Relaxed surfaces of Zn3CdTe4 (I-42m)

Miller indices refer to the conventional cell with roughly a = 6.2 Å, c = 12.3 Å. A slab's termination, or an adsorbate's site, needn't be the most stable one. Unless it was free, the lattice is the bulk crystal's, which may come from another functional.

A (102) slab with S added as an adsorbate (Cd4STe16Zn12), relaxed in r2SCAN+rVV10 with the first 16 atoms held:
33
Lattice="6.1971 0 0 0 17.4867 0 0 0 21.1311" pbc="T T F"
Te 4.428 4.374 5.69
Te 4.763 0.129 5.836
Te 4.682 12.959 5.816
Te 4.647 8.7 5.884
Zn 3.409 2.187 6.621
Zn 3.406 6.558 6.605
Zn 3.425 10.854 6.643
Cd 3.432 15.306 6.575
Cd 6.013 4.358 7.995
Zn 6.031 13.069 8.048
Zn 6.063 8.729 8.081
Zn 6.022 17.474 8.122
Te 1.373 10.911 8.219
Te 1.47 2.085 8.333
Te 1.48 6.624 8.312
Te 1.311 15.267 8.351
Te 4.396 0.01 10.299
Te 4.438 4.303 10.337
Te 4.67 8.632 10.331
Te 4.539 13.158 10.295
Zn 3.029 6.525 10.436
Zn 2.923 15.27 10.515
Zn 2.868 2.188 10.588
Cd 2.893 10.856 10.677
Zn 0.265 13.094 12.029
Cd 0.329 0.033 12.079
Zn 6.179 4.427 12.238
Zn 0.279 8.592 12.213
Te 1.529 2.439 12.825
Te 1.626 15.174 12.784
Te 2.379 6.974 12.914
Te 1.272 10.9 12.958
S 0.016 6.41 13.393
